Relaxed structures from a DFT study of these cases:
- the reaction Y* + F* + CH4(g) → Y(CH3)* + HF(g) at a top Y atom (originally bonded to 8 F) on YF3(010)
- the reaction Y* + 3 F* + Al(CH3)3(g) → Y vacancy + YF2(CH3)(g) + AlF(CH3)2(g) at a top Y atom (originally bonded to 8 F) on YF3(010)
- the reaction Y* + 3 F* + CH4(g) → Y vacancy + YF2(CH3)(g) + HF(g) at a top Y atom (originally bonded to 8 F) on YF3(010)
- the reaction Y(CH3)* + 2 F* → Y vacancy + YF2(CH3)(g) at a top Y atom (originally bonded to 8 F) on YF3(010)
- the reaction Y* + 3 F* → Y vacancy + YF3(g) at a top Y atom (originally bonded to 8 F) on YF3(010)
- the etch reaction YF3(s) + CH4(g) → YF2(CH3)(g) + HF(g) of bulk YF3 (Pnma)
- the reaction Y* + F* + Al(CH3)3(g) → Y(CH3)* + AlF(CH3)2(g) at a top Y atom (originally bonded to 8 F) on YF3(010)
- a top Y atom (originally bonded to 8 F) carrying 1 CH3 (the surface has 1 F fewer) on YF3(010)

They can include metastable forms and reference structures, such as a clean host or a free molecule. Learned potentials proposed many of the starting structures, and made any amorphous part.

A slab (1 C, 107 F, 3 H and 36 Y atoms), relaxed in r2SCAN+rVV10 with the first 36 atoms held:
147
Lattice="13.0249 0 0 4.3416 12.7437 0 0 0 30" pbc="T T F"
F 1.567 1.014 6
F 5.909 1.014 6
F 10.25 1.014 6
F 4.946 4.2 6
F 9.287 4.2 6
F 13.629 4.2 6
F 5.909 7.386 6
F 10.25 7.386 6
F 14.592 7.386 6
F 4.946 10.572 6
F 9.287 10.572 6
F 13.629 10.572 6
F 3.89 0.137 7.216
F 8.231 0.137 7.216
F 12.573 0.137 7.216
F 2.623 3.323 7.216
F 6.965 3.323 7.216
F 11.306 3.323 7.216
F 3.889 6.509 7.216
F 8.231 6.509 7.216
F 12.573 6.509 7.216
F 6.965 9.695 7.216
F 11.306 9.695 7.216
F 15.648 9.695 7.216
Y 4.694 2.387 7.258
Y 9.035 2.386 7.258
Y 13.377 2.387 7.258
Y 6.161 5.572 7.258
Y 10.502 5.572 7.258
Y 14.844 5.572 7.258
Y 4.694 8.758 7.258
Y 9.035 8.758 7.258
Y 13.377 8.758 7.258
Y 6.161 11.944 7.258
Y 10.502 11.944 7.258
Y 14.844 11.944 7.258
F 1.62 1.057 8.572
F 5.961 1.058 8.571
F 10.304 1.057 8.571
F 4.894 4.243 8.572
F 9.235 4.243 8.572
F 13.576 4.243 8.572
F 5.961 7.428 8.571
F 10.302 7.429 8.573
F 14.645 7.429 8.571
F 4.894 10.614 8.572
F 9.235 10.615 8.572
F 13.577 10.614 8.571
F 3.82 2.142 9.391
F 8.162 2.141 9.389
F 12.504 2.142 9.391
F 2.693 5.327 9.391
F 7.037 5.328 9.391
F 11.376 5.329 9.39
F 3.821 8.513 9.391
F 8.161 8.513 9.389
F 12.503 8.513 9.39
F 7.033 11.699 9.391
F 11.375 11.699 9.389
F 15.718 11.698 9.391
Y 2.461 0.832 10.685
Y 6.803 0.832 10.684
Y 11.146 0.831 10.685
F 1.793 3.047 10.686
F 6.137 3.046 10.686
F 10.478 3.046 10.685
Y 4.05 4.018 10.685
Y 8.392 4.016 10.685
Y 12.733 4.019 10.686
F 4.718 6.232 10.686
F 9.062 6.233 10.692
F 13.402 6.233 10.684
Y 2.463 7.203 10.685
Y 6.804 7.203 10.684
Y 11.145 7.204 10.686
F 6.137 9.417 10.688
F 10.478 9.416 10.687
F 14.82 9.417 10.685
Y 4.05 10.389 10.686
Y 8.392 10.389 10.686
Y 12.734 10.39 10.684
F 4.717 12.605 10.685
F 9.058 12.604 10.684
F 13.403 12.603 10.683
F 3.819 2.142 11.98
F 8.163 2.137 11.976
F 12.502 2.142 11.98
F 2.691 5.327 11.98
F 7.034 5.327 11.979
F 11.373 5.333 11.975
F 3.822 8.511 11.98
F 8.169 8.505 11.974
F 12.506 8.512 11.976
F 7.032 11.7 11.979
F 11.376 11.699 11.976
F 15.718 11.698 11.979
F 1.618 1.058 12.799
F 5.96 1.057 12.796
F 10.304 1.054 12.799
F 4.891 4.246 12.799
F 9.229 4.24 12.797
F 13.573 4.244 12.801
F 5.965 7.427 12.8
F 10.317 7.436 12.828
F 14.644 7.426 12.799
F 4.892 10.614 12.8
F 9.233 10.617 12.795
F 13.577 10.614 12.797
Y 4.693 2.386 14.111
Y 9.034 2.383 14.111
Y 13.372 2.387 14.113
F 6.96 3.319 14.147
Y 6.164 5.569 14.111
Y 10.492 5.579 14.113
Y 14.844 5.571 14.113
Y 4.698 8.758 14.113
Y 9.037 8.75 14.114
Y 13.376 8.757 14.106
F 11.307 9.7 14.144
Y 6.16 11.945 14.112
Y 10.499 11.944 14.108
Y 14.843 11.941 14.112
F 3.887 0.14 14.153
F 8.23 0.133 14.153
F 12.571 0.135 14.154
F 2.624 3.324 14.156
F 11.301 3.319 14.161
F 3.89 6.51 14.158
F 8.246 6.507 14.152
F 12.565 6.51 14.157
F 6.962 9.692 14.154
F 15.649 9.691 14.154
F 1.564 1.014 15.371
F 5.907 1.015 15.369
F 10.247 1.009 15.372
F 4.949 4.202 15.371
F 9.27 4.191 15.37
F 13.629 4.199 15.372
F 5.918 7.381 15.369
F 14.584 7.383 15.372
F 4.946 10.571 15.372
F 9.29 10.577 15.369
F 13.628 10.566 15.37
C 10.269 7.405 15.923
H 11.159 7.968 16.234
H 10.349 6.452 16.479
H 9.444 7.877 16.492

A molecule (1 C, 2 F, 3 H and 1 Y atoms), relaxed in r2SCAN+rVV10:
7
pbc="F F F"
Y 0.849 0.888 -0.473
F 1.042 2.372 0.835
F 0.356 1.342 -2.344
C -0.382 -0.916 0.379
H -1.42 -0.616 0.575
H -0.444 -1.771 -0.305
H 0 -1.299 1.333
